Relaxed structures from a DFT study of MeSO3H adsorbed on amorphous HfO2 with 6.7 OH per nm²

They can include metastable forms and reference structures, such as a clean host or a free molecule. Learned potentials proposed many of the starting structures, and made any amorphous part.

A slab (CH18Hf28O66S), relaxed in r2SCAN+rVV10 with the first 49 atoms held:
114
Lattice="11.0452 0 0 -0.3012 10.8186 0 0 0 34" pbc="T T F"
H 3.936 6.808 5
O 4.146 7.473 5.655
H 0.503 1.544 6.021
H 2.618 3.776 6.006
O 1.034 0.885 6.479
O 1.971 3.436 6.627
H 6.892 8.544 6.691
O 1.544 9.102 6.869
O 9.528 8.735 7.066
Hf 3.057 7.979 7.209
H 4.377 10.627 7.22
O 2.018 6.307 7.3
O 4.565 9.685 7.311
O 6.901 8.257 7.61
Hf -0.088 9.996 7.559
O 10.165 4.413 7.75
Hf 2.333 1.742 7.914
O 4.261 1.958 7.916
Hf 1.026 4.792 7.981
H 6.879 6.044 7.958
O 9.872 0.572 8.287
O 6.962 5.309 8.578
O 7.571 2.533 8.751
Hf 8.725 8.243 8.782
O 1.72 0.124 8.932
Hf 5.617 9.168 9.042
O 1.548 3.061 9.13
Hf 8.717 4.309 9.109
O 3.958 7.954 9.117
Hf 5.618 2.347 9.356
O 9.403 6.454 9.389
O 10.53 9.066 9.431
O 5.564 0.263 9.567
Hf 8.797 1.012 9.78
O 7.66 9.826 9.836
O 0.983 5.385 9.872
O 5.046 4.194 9.951
O 6.887 7.56 9.973
O 9.74 2.813 10.215
Hf 6.206 5.764 10.69
O 1.466 8.172 10.661
Hf 0.733 10.249 10.7
Hf -0.152 6.857 10.828
Hf 0.517 3.438 10.92
O 7.726 4.499 10.956
O 4.279 2.079 11.061
O 6.846 1.814 11.203
Hf 3.387 7.977 11.179
O 5.192 9.052 11.168
O 9.982 0.163 11.229
O 0.995 1.49 11.342
O 4.182 6.121 11.343
O 2.797 10.176 11.549
Hf 5.186 0.298 11.649
O 10.286 5.043 11.582
Hf 4.032 3.974 11.797
O 9.392 8.103 11.818
Hf 7.376 8.739 11.77
O 2.075 3.956 12.163
O 6.769 6.881 12.456
Hf 7.481 3.12 12.59
O 5.793 4.295 12.603
O 6.693 10.467 12.574
O 0.454 9.893 12.719
O 0.39 6.859 12.915
Hf 10.767 1.056 12.967
O 8.847 1.729 13.221
O -0.083 3.159 13.199
O 3.009 8.117 13.251
O 4.43 0.126 13.528
Hf 10.245 5.143 13.563
O 8.281 4.729 13.769
Hf 10.153 8.589 13.756
Hf 2.24 10.089 13.752
H 5.8 4.894 13.887
O 7.889 8.708 13.924
O 1.534 1.237 14.06
O 6.528 1.916 14.07
O 3.873 2.864 14.059
Hf 1.851 3.309 14.128
O 3.238 5.267 14.059
Hf 7.924 0.216 14.29
Hf 7.455 6.654 14.303
O 9.617 10.481 14.293
Hf 1.909 6.816 14.375
O 9.469 6.812 14.632
O 0.755 5.032 14.814
O 5.893 5.351 14.819
O 0.975 8.619 14.86
Hf 4.857 1.396 15.023
O 6.048 10.631 15.708
O 3.022 10.791 15.689
Hf 4.182 4.78 15.805
O 8.7 1.228 16.078
H 7.742 3.848 16.123
O 6.561 7.559 16.087
H 6.308 8.5 16.09
O 2.424 3.564 16.19
O 2.897 6.49 16.212
H 2.671 0.125 16.379
O 5.015 2.933 16.502
H 6.609 0.11 16.599
H 9.474 3.884 16.583
H 1.718 4.06 16.623
H 5.935 6.99 16.654
C 8.462 3.658 16.919
H 3.02 6.983 17.026
H 5.719 2.733 17.151
S 8.403 1.941 17.356
O 5.075 5.821 17.359
O 7.013 1.667 17.76
H 8.238 4.235 17.816
H 5.65 5.363 17.978
O 9.396 1.7 18.358

A slab (CH18Hf28O66S), relaxed in r2SCAN+rVV10 with the first 49 atoms held:
114
Lattice="11.0452 0 0 -0.3012 10.8186 0 0 0 34" pbc="T T F"
H 3.936 6.808 5
O 4.146 7.473 5.655
H 0.503 1.544 6.021
H 2.618 3.776 6.006
O 1.034 0.885 6.479
O 1.971 3.436 6.627
H 6.892 8.544 6.691
O 1.544 9.102 6.869
O 9.528 8.735 7.066
Hf 3.057 7.979 7.209
H 4.377 10.627 7.22
O 2.018 6.307 7.3
O 4.565 9.685 7.311
O 6.901 8.257 7.61
Hf -0.088 9.996 7.559
O 10.165 4.413 7.75
Hf 2.333 1.742 7.914
O 4.261 1.958 7.916
Hf 1.026 4.792 7.981
H 6.879 6.044 7.958
O 9.872 0.572 8.287
O 6.962 5.309 8.578
O 7.571 2.533 8.751
Hf 8.725 8.243 8.782
O 1.72 0.124 8.932
Hf 5.617 9.168 9.042
O 1.548 3.061 9.13
Hf 8.717 4.309 9.109
O 3.958 7.954 9.117
Hf 5.618 2.347 9.356
O 9.403 6.454 9.389
O 10.53 9.066 9.431
O 5.564 0.263 9.567
Hf 8.797 1.012 9.78
O 7.66 9.826 9.836
O 0.983 5.385 9.872
O 5.046 4.194 9.951
O 6.887 7.56 9.973
O 9.74 2.813 10.215
Hf 6.206 5.764 10.69
O 1.466 8.172 10.661
Hf 0.733 10.249 10.7
Hf -0.152 6.857 10.828
Hf 0.517 3.438 10.92
O 7.726 4.499 10.956
O 4.279 2.079 11.061
O 6.846 1.814 11.203
Hf 3.387 7.977 11.179
O 5.192 9.052 11.168
O 9.972 0.171 11.252
O 0.995 1.49 11.342
O 4.18 6.121 11.342
O 2.794 10.188 11.548
Hf 5.145 0.293 11.637
O 10.279 5.046 11.6
Hf 7.385 8.702 11.745
Hf 4.04 3.971 11.817
O 9.412 8.105 11.801
O 2.078 3.967 12.147
O 6.759 6.892 12.469
O 6.698 10.466 12.489
Hf 7.484 3.126 12.565
O 5.817 4.305 12.59
O 0.453 9.914 12.73
O 0.4 6.871 12.921
Hf 10.787 1.071 12.987
O 8.861 1.741 13.242
O -0.06 3.165 13.2
O 3.013 8.127 13.247
O 4.459 0.099 13.536
Hf 10.261 5.16 13.583
Hf 10.163 8.618 13.755
Hf 2.253 10.101 13.768
O 8.304 4.648 13.918
H 5.804 4.924 13.894
O 7.931 8.776 13.855
O 6.551 1.9 14.035
O 3.888 2.836 13.973
Hf 7.901 0.165 14.146
O 1.558 1.237 14.067
Hf 1.874 3.327 14.12
O 3.227 5.253 14.059
Hf 7.433 6.744 14.396
Hf 1.932 6.822 14.379
O 9.617 10.534 14.378
O 9.475 6.838 14.61
O 0.768 5.042 14.822
O 5.886 5.372 14.816
O 0.986 8.64 14.862
Hf 4.887 1.427 15.01
H 8.539 3.889 15.205
O 6.514 0.008 15.702
O 3.094 10.79 15.7
Hf 4.216 4.806 15.835
O 9.041 3.338 15.937
O 6.778 7.583 16.065
H 6.09 9.95 16.098
O 2.508 3.487 16.163
O 2.904 6.515 16.213
H 2.776 0.102 16.425
O 5.132 2.953 16.452
H 6.154 7.1 16.635
H 1.823 3.829 16.748
H 5.971 3.082 16.934
H 3.082 7.014 17.014
H 10.479 5.38 17.148
H 8.831 6.08 17.071
S 8.819 3.733 17.43
O 4.973 5.7 17.463
C 9.478 5.365 17.578
O 7.397 3.825 17.696
H 5.692 5.251 17.922
O 9.608 2.834 18.206
H 9.508 5.584 18.645

A slab (CH18Hf28O66S), relaxed in r2SCAN+rVV10 with the first 49 atoms held:
114
Lattice="11.0452 0 0 -0.3012 10.8186 0 0 0 34" pbc="T T F"
H 3.936 6.808 5
O 4.146 7.473 5.655
H 0.503 1.544 6.021
H 2.618 3.776 6.006
O 1.034 0.885 6.479
O 1.971 3.436 6.627
H 6.892 8.544 6.691
O 1.544 9.102 6.869
O 9.528 8.735 7.066
Hf 3.057 7.979 7.209
H 4.377 10.627 7.22
O 2.018 6.307 7.3
O 4.565 9.685 7.311
O 6.901 8.257 7.61
Hf -0.088 9.996 7.559
O 10.165 4.413 7.75
Hf 2.333 1.742 7.914
O 4.261 1.958 7.916
Hf 1.026 4.792 7.981
H 6.879 6.044 7.958
O 9.872 0.572 8.287
O 6.962 5.309 8.578
O 7.571 2.533 8.751
Hf 8.725 8.243 8.782
O 1.72 0.124 8.932
Hf 5.617 9.168 9.042
O 1.548 3.061 9.13
Hf 8.717 4.309 9.109
O 3.958 7.954 9.117
Hf 5.618 2.347 9.356
O 9.403 6.454 9.389
O 10.53 9.066 9.431
O 5.564 0.263 9.567
Hf 8.797 1.012 9.78
O 7.66 9.826 9.836
O 0.983 5.385 9.872
O 5.046 4.194 9.951
O 6.887 7.56 9.973
O 9.74 2.813 10.215
Hf 6.206 5.764 10.69
O 1.466 8.172 10.661
Hf 0.733 10.249 10.7
Hf -0.152 6.857 10.828
Hf 0.517 3.438 10.92
O 7.726 4.499 10.956
O 4.279 2.079 11.061
O 6.846 1.814 11.203
Hf 3.387 7.977 11.179
O 5.192 9.052 11.168
O 9.953 0.161 11.269
O 0.971 1.471 11.323
O 4.168 6.109 11.327
Hf 5.152 0.3 11.636
O 10.296 5.043 11.594
O 2.806 10.179 11.555
Hf 7.379 8.696 11.742
Hf 4.015 4.01 11.75
O 9.403 8.086 11.781
O 2.093 3.836 12.19
O 6.729 6.881 12.463
O 6.687 10.459 12.487
Hf 7.48 3.122 12.613
O 5.751 4.217 12.616
O 0.458 9.895 12.723
O 0.395 6.869 12.915
Hf 10.795 1.063 12.993
O 8.86 1.723 13.246
O -0.067 3.156 13.186
O 3.025 8.101 13.238
O 4.449 0.161 13.543
Hf 10.225 5.141 13.582
Hf 10.159 8.584 13.73
O 8.278 4.702 13.789
O 7.942 8.758 13.826
Hf 2.26 10.101 13.757
H 5.797 4.869 13.901
O 1.627 1.203 14.004
O 3.194 5.176 14.031
Hf 7.918 0.135 14.131
O 6.567 1.869 14.106
Hf 1.829 3.316 14.192
O 3.861 2.845 14.426
Hf 7.429 6.699 14.373
Hf 1.938 6.807 14.372
O 9.63 10.505 14.373
O 9.467 6.835 14.612
O 0.751 5.056 14.822
O 5.889 5.316 14.821
O 0.989 8.623 14.863
Hf 4.946 1.312 15.12
O 3.117 10.694 15.725
O 6.278 10.695 15.726
Hf 4.228 4.686 15.802
O 10.92 2.259 15.931
O 6.659 7.643 15.959
H 6.187 9.764 16.009
O 2.992 6.479 16.154
O 2.335 3.706 16.359
H 2.816 0.036 16.461
H -0.035 10.284 16.485
H 1.656 4.353 16.601
H 6.086 7.136 16.555
O 5.03 2.804 16.657
H 3.203 6.95 16.963
H 2.035 2.517 17.101
H 9.399 10.675 17.157
S 0.085 1.694 17.259
C 10.473 10.79 17.286
O 1.624 1.644 17.529
H 5.53 2.826 17.475
O 4.965 5.564 17.468
H 5.659 5.227 18.037
O 10.436 2.331 18.335
H -0.273 10.427 18.268

A slab (CH18Hf28O66S), relaxed in r2SCAN+rVV10 with the first 49 atoms held:
114
Lattice="11.0452 0 0 -0.3012 10.8186 0 0 0 34" pbc="T T F"
H 3.936 6.808 5
O 4.146 7.473 5.655
H 0.503 1.544 6.021
H 2.618 3.776 6.006
O 1.034 0.885 6.479
O 1.971 3.436 6.627
H 6.892 8.544 6.691
O 1.544 9.102 6.869
O 9.528 8.735 7.066
Hf 3.057 7.979 7.209
H 4.377 10.627 7.22
O 2.018 6.307 7.3
O 4.565 9.685 7.311
O 6.901 8.257 7.61
Hf -0.088 9.996 7.559
O 10.165 4.413 7.75
Hf 2.333 1.742 7.914
O 4.261 1.958 7.916
Hf 1.026 4.792 7.981
H 6.879 6.044 7.958
O 9.872 0.572 8.287
O 6.962 5.309 8.578
O 7.571 2.533 8.751
Hf 8.725 8.243 8.782
O 1.72 0.124 8.932
Hf 5.617 9.168 9.042
O 1.548 3.061 9.13
Hf 8.717 4.309 9.109
O 3.958 7.954 9.117
Hf 5.618 2.347 9.356
O 9.403 6.454 9.389
O 10.53 9.066 9.431
O 5.564 0.263 9.567
Hf 8.797 1.012 9.78
O 7.66 9.826 9.836
O 0.983 5.385 9.872
O 5.046 4.194 9.951
O 6.887 7.56 9.973
O 9.74 2.813 10.215
Hf 6.206 5.764 10.69
O 1.466 8.172 10.661
Hf 0.733 10.249 10.7
Hf -0.152 6.857 10.828
Hf 0.517 3.438 10.92
O 7.726 4.499 10.956
O 4.279 2.079 11.061
O 6.846 1.814 11.203
Hf 3.387 7.977 11.179
O 5.192 9.052 11.168
O 9.96 0.164 11.265
O 0.981 1.481 11.335
O 4.171 6.116 11.326
Hf 5.166 0.302 11.637
O 10.287 5.033 11.567
O 2.795 10.182 11.55
Hf 4.013 3.997 11.754
O 9.408 8.095 11.797
Hf 7.377 8.665 11.77
O 2.078 3.885 12.157
O 6.755 6.867 12.502
O 6.694 10.439 12.505
Hf 7.469 3.147 12.613
O 5.76 4.254 12.584
O 0.452 9.922 12.726
O 0.339 6.869 12.925
Hf 10.782 1.081 12.98
O -0.084 3.171 13.204
O 2.984 8.113 13.239
O 8.854 1.746 13.258
O 4.429 0.169 13.527
Hf 10.213 5.112 13.54
Hf 10.175 8.658 13.725
O 8.281 4.747 13.777
H 5.699 4.948 13.833
Hf 2.259 10.098 13.758
O 7.985 8.741 13.864
O 3.155 5.216 14.019
Hf 7.902 0.154 14.144
O 1.556 1.24 14.06
O 6.556 1.885 14.077
Hf 1.857 3.341 14.167
O 3.885 2.869 14.27
Hf 1.897 6.801 14.383
O 9.629 10.549 14.386
Hf 7.323 6.726 14.512
O 0.711 5.051 14.807
O 5.764 5.384 14.757
O 9.521 6.883 14.767
O 0.962 8.636 14.854
Hf 4.927 1.353 15.088
H 9.816 6.702 15.747
O 6.216 7.952 15.677
O 3.103 10.708 15.699
O 6.214 10.707 15.676
Hf 4.157 4.707 15.814
H 6.068 9.737 15.834
O 2.341 3.589 16.242
O 2.883 6.462 16.188
H 5.67 7.468 16.316
H 2.505 10.762 16.449
O 7.765 5.8 16.505
O 5.069 2.858 16.578
H 1.658 4.119 16.673
H 3.022 6.923 17.018
O 10.017 6.386 17.164
H 5.597 2.923 17.377
O 4.944 5.601 17.428
H 5.851 5.371 17.654
S 8.682 6.001 17.666
H 8.018 8.259 17.83
C 8.05 7.417 18.52
O 8.659 4.886 18.567
H 7.047 7.183 18.874
H 8.714 7.621 19.357

A slab (CH18Hf28O66S), relaxed in r2SCAN+rVV10 with the first 49 atoms held:
114
Lattice="11.0452 0 0 -0.3012 10.8186 0 0 0 34" pbc="T T F"
H 3.936 6.808 5
O 4.146 7.473 5.655
H 0.503 1.544 6.021
H 2.618 3.776 6.006
O 1.034 0.885 6.479
O 1.971 3.436 6.627
H 6.892 8.544 6.691
O 1.544 9.102 6.869
O 9.528 8.735 7.066
Hf 3.057 7.979 7.209
H 4.377 10.627 7.22
O 2.018 6.307 7.3
O 4.565 9.685 7.311
O 6.901 8.257 7.61
Hf -0.088 9.996 7.559
O 10.165 4.413 7.75
Hf 2.333 1.742 7.914
O 4.261 1.958 7.916
Hf 1.026 4.792 7.981
H 6.879 6.044 7.958
O 9.872 0.572 8.287
O 6.962 5.309 8.578
O 7.571 2.533 8.751
Hf 8.725 8.243 8.782
O 1.72 0.124 8.932
Hf 5.617 9.168 9.042
O 1.548 3.061 9.13
Hf 8.717 4.309 9.109
O 3.958 7.954 9.117
Hf 5.618 2.347 9.356
O 9.403 6.454 9.389
O 10.53 9.066 9.431
O 5.564 0.263 9.567
Hf 8.797 1.012 9.78
O 7.66 9.826 9.836
O 0.983 5.385 9.872
O 5.046 4.194 9.951
O 6.887 7.56 9.973
O 9.74 2.813 10.215
Hf 6.206 5.764 10.69
O 1.466 8.172 10.661
Hf 0.733 10.249 10.7
Hf -0.152 6.857 10.828
Hf 0.517 3.438 10.92
O 7.726 4.499 10.956
O 4.279 2.079 11.061
O 6.846 1.814 11.203
Hf 3.387 7.977 11.179
O 5.192 9.052 11.168
O 9.973 0.175 11.24
O 1.001 1.49 11.335
O 4.194 6.127 11.347
O 2.793 10.179 11.527
Hf 5.151 0.285 11.641
O 10.27 5.061 11.633
Hf 4.048 3.965 11.84
O 9.41 8.12 11.806
Hf 7.382 8.747 11.757
O 2.084 3.991 12.146
Hf 7.467 3.087 12.532
O 6.779 6.921 12.494
O 6.685 10.486 12.541
O 5.836 4.328 12.601
O 0.455 9.906 12.716
O 0.395 6.878 12.933
Hf 10.775 1.074 12.974
O -0.048 3.17 13.148
O 8.857 1.751 13.229
O 3.03 8.146 13.242
O 4.403 0.14 13.507
Hf 10.302 5.156 13.621
Hf 10.169 8.612 13.746
Hf 2.238 10.105 13.754
O 3.872 2.832 13.911
H 5.854 4.952 13.897
O 7.941 8.818 13.883
O 6.534 1.928 14.04
O 8.293 4.597 13.97
O 3.298 5.298 14.048
O 1.544 1.234 14.061
Hf 1.876 3.294 14.104
Hf 7.927 0.209 14.256
O 9.652 10.521 14.335
Hf 1.961 6.837 14.364
Hf 7.382 6.872 14.428
O 9.426 6.821 14.604
O 0.841 5.061 14.77
O 5.937 5.392 14.831
H 8.108 4.221 14.872
O 0.992 8.639 14.858
Hf 4.872 1.413 14.995
O 6.012 10.694 15.573
O 3.048 10.806 15.693
Hf 4.23 4.845 15.812
H 5.873 9.763 15.829
O 10.248 3.059 15.914
O 6.52 7.809 15.955
O 8.562 1.286 16.148
O 2.551 3.498 16.146
O 2.898 6.529 16.212
H 2.699 0.13 16.386
O 5.203 3.006 16.397
H 6.163 3.156 16.518
O 7.952 3.621 16.466
S 9.029 2.615 16.569
H 5.968 7.279 16.557
H 1.826 3.868 16.663
H 3.068 7.032 17.012
O 4.971 5.774 17.45
H 5.691 5.346 17.921
C 9.372 2.428 18.29
H 10.161 1.686 18.395
H 9.692 3.393 18.677
H 8.464 2.091 18.786

A slab (CH18Hf28O66S), relaxed in r2SCAN+rVV10 with the first 49 atoms held:
114
Lattice="11.0452 0 0 -0.3012 10.8186 0 0 0 34" pbc="T T F"
H 3.936 6.808 5
O 4.146 7.473 5.655
H 0.503 1.544 6.021
H 2.618 3.776 6.006
O 1.034 0.885 6.479
O 1.971 3.436 6.627
H 6.892 8.544 6.691
O 1.544 9.102 6.869
O 9.528 8.735 7.066
Hf 3.057 7.979 7.209
H 4.377 10.627 7.22
O 2.018 6.307 7.3
O 4.565 9.685 7.311
O 6.901 8.257 7.61
Hf -0.088 9.996 7.559
O 10.165 4.413 7.75
Hf 2.333 1.742 7.914
O 4.261 1.958 7.916
Hf 1.026 4.792 7.981
H 6.879 6.044 7.958
O 9.872 0.572 8.287
O 6.962 5.309 8.578
O 7.571 2.533 8.751
Hf 8.725 8.243 8.782
O 1.72 0.124 8.932
Hf 5.617 9.168 9.042
O 1.548 3.061 9.13
Hf 8.717 4.309 9.109
O 3.958 7.954 9.117
Hf 5.618 2.347 9.356
O 9.403 6.454 9.389
O 10.53 9.066 9.431
O 5.564 0.263 9.567
Hf 8.797 1.012 9.78
O 7.66 9.826 9.836
O 0.983 5.385 9.872
O 5.046 4.194 9.951
O 6.887 7.56 9.973
O 9.74 2.813 10.215
Hf 6.206 5.764 10.69
O 1.466 8.172 10.661
Hf 0.733 10.249 10.7
Hf -0.152 6.857 10.828
Hf 0.517 3.438 10.92
O 7.726 4.499 10.956
O 4.279 2.079 11.061
O 6.846 1.814 11.203
Hf 3.387 7.977 11.179
O 5.192 9.052 11.168
O 9.969 0.145 11.241
O 0.98 1.458 11.302
O 4.159 6.115 11.336
O 2.814 10.178 11.544
Hf 5.232 0.324 11.638
O 10.285 5.069 11.585
Hf 4.007 3.995 11.76
O 9.363 8.078 11.758
Hf 7.332 8.719 11.768
O 2.09 3.832 12.213
O 6.702 6.881 12.475
Hf 7.471 3.111 12.635
O 5.744 4.209 12.626
O 6.695 10.469 12.571
O 0.471 9.828 12.717
O 0.383 6.894 12.944
Hf 10.766 1.053 12.95
O 10.953 3.154 13.076
O 8.841 1.701 13.224
O 2.952 8.121 13.257
O 4.43 0.231 13.495
Hf 10.21 5.119 13.566
Hf 10.057 8.548 13.656
Hf 2.302 10.158 13.654
O 8.266 4.681 13.801
O 1.612 1.176 13.941
H 5.778 4.824 13.944
O 7.923 8.725 13.85
O 3.241 5.196 14.002
O 6.563 1.889 14.147
Hf 1.777 3.222 14.229
Hf 7.958 0.177 14.288
Hf 1.987 6.68 14.332
O 9.649 10.454 14.266
O 3.831 2.839 14.409
Hf 7.392 6.664 14.381
O 9.437 6.809 14.609
O 0.744 5.025 14.785
O 5.87 5.267 14.864
O 0.923 8.608 14.983
Hf 4.934 1.308 15.125
O 10.812 2.375 15.536
O 6.079 10.588 15.645
O 3.025 10.714 15.678
Hf 4.176 4.627 15.824
H 0.768 8.939 15.877
H 6.007 9.651 15.91
O 6.602 7.612 15.957
O 8.842 1.106 16.193
O 2.935 6.46 16.157
H 2.617 0.154 16.28
O 2.336 3.607 16.29
S 10.245 1.459 16.545
O 5.082 2.797 16.647
H 6.039 7.099 16.556
H 1.64 4.147 16.678
O 0.045 0.334 16.876
H 3.17 6.912 16.97
H 5.777 2.856 17.305
O 4.86 5.515 17.51
H 9.471 3.315 17.772
C 10.067 2.435 18.011
H 5.466 5.144 18.152
H 0.02 2.719 18.339
H 9.578 1.826 18.768

A slab (CH18Hf28O66S), relaxed in r2SCAN+rVV10 with the first 49 atoms held:
114
Lattice="11.0452 0 0 -0.3012 10.8186 0 0 0 34" pbc="T T F"
H 3.936 6.808 5
O 4.146 7.473 5.655
H 0.503 1.544 6.021
H 2.618 3.776 6.006
O 1.034 0.885 6.479
O 1.971 3.436 6.627
H 6.892 8.544 6.691
O 1.544 9.102 6.869
O 9.528 8.735 7.066
Hf 3.057 7.979 7.209
H 4.377 10.627 7.22
O 2.018 6.307 7.3
O 4.565 9.685 7.311
O 6.901 8.257 7.61
Hf -0.088 9.996 7.559
O 10.165 4.413 7.75
Hf 2.333 1.742 7.914
O 4.261 1.958 7.916
Hf 1.026 4.792 7.981
H 6.879 6.044 7.958
O 9.872 0.572 8.287
O 6.962 5.309 8.578
O 7.571 2.533 8.751
Hf 8.725 8.243 8.782
O 1.72 0.124 8.932
Hf 5.617 9.168 9.042
O 1.548 3.061 9.13
Hf 8.717 4.309 9.109
O 3.958 7.954 9.117
Hf 5.618 2.347 9.356
O 9.403 6.454 9.389
O 10.53 9.066 9.431
O 5.564 0.263 9.567
Hf 8.797 1.012 9.78
O 7.66 9.826 9.836
O 0.983 5.385 9.872
O 5.046 4.194 9.951
O 6.887 7.56 9.973
O 9.74 2.813 10.215
Hf 6.206 5.764 10.69
O 1.466 8.172 10.661
Hf 0.733 10.249 10.7
Hf -0.152 6.857 10.828
Hf 0.517 3.438 10.92
O 7.726 4.499 10.956
O 4.279 2.079 11.061
O 6.846 1.814 11.203
Hf 3.387 7.977 11.179
O 5.192 9.052 11.168
O 9.972 0.163 11.257
O 0.988 1.479 11.34
O 4.168 6.117 11.317
Hf 5.165 0.303 11.636
O 10.331 5.039 11.649
O 2.806 10.185 11.562
Hf 4.01 4.005 11.737
O 9.408 8.108 11.785
Hf 7.38 8.684 11.761
O 2.085 3.854 12.161
O 6.743 6.883 12.488
O 6.691 10.451 12.509
Hf 7.494 3.142 12.595
O 5.76 4.23 12.561
O 0.472 9.912 12.731
O 0.411 6.894 12.912
Hf 10.799 1.064 12.99
O 8.866 1.729 13.228
O 3.077 8.129 13.249
O -0.059 3.14 13.252
O 4.447 0.208 13.539
O 8.215 4.797 13.649
Hf 10.206 5.115 13.665
Hf 10.167 8.6 13.729
H 5.776 4.899 13.775
Hf 2.273 10.119 13.757
O 7.954 8.761 13.864
O 3.235 5.201 13.958
Hf 7.93 0.153 14.143
O 1.592 1.221 14.077
O 6.587 1.891 14.104
Hf 1.856 3.325 14.154
O 3.903 2.878 14.309
Hf 1.932 6.83 14.332
Hf 7.437 6.688 14.429
O 9.639 10.528 14.387
O 9.501 6.864 14.591
O 5.843 5.326 14.716
O 0.84 5.088 14.79
O 1.034 8.627 14.862
Hf 4.968 1.365 15.114
H 5.33 7.945 15.316
Hf 4.206 4.665 15.663
O 3.166 10.69 15.722
O 6.269 10.745 15.728
O 9.595 4.03 15.778
O 6.154 7.738 15.78
H 6.159 9.828 16.039
O 3.051 6.461 16.133
O 2.398 3.602 16.246
O 7.963 5.752 16.446
H 2.566 10.732 16.472
O 5.192 2.938 16.557
H 1.712 4.169 16.617
S 8.711 4.529 16.831
H 5.636 6.616 16.787
H 6.092 3.075 16.912
H 3.157 6.964 16.943
O 5.288 5.783 17.288
O 7.814 3.53 17.392
H 6.109 5.335 17.541
H 10.45 5.818 17.711
C 9.783 5.065 18.13
H 10.342 4.2 18.481
H 9.182 5.487 18.933
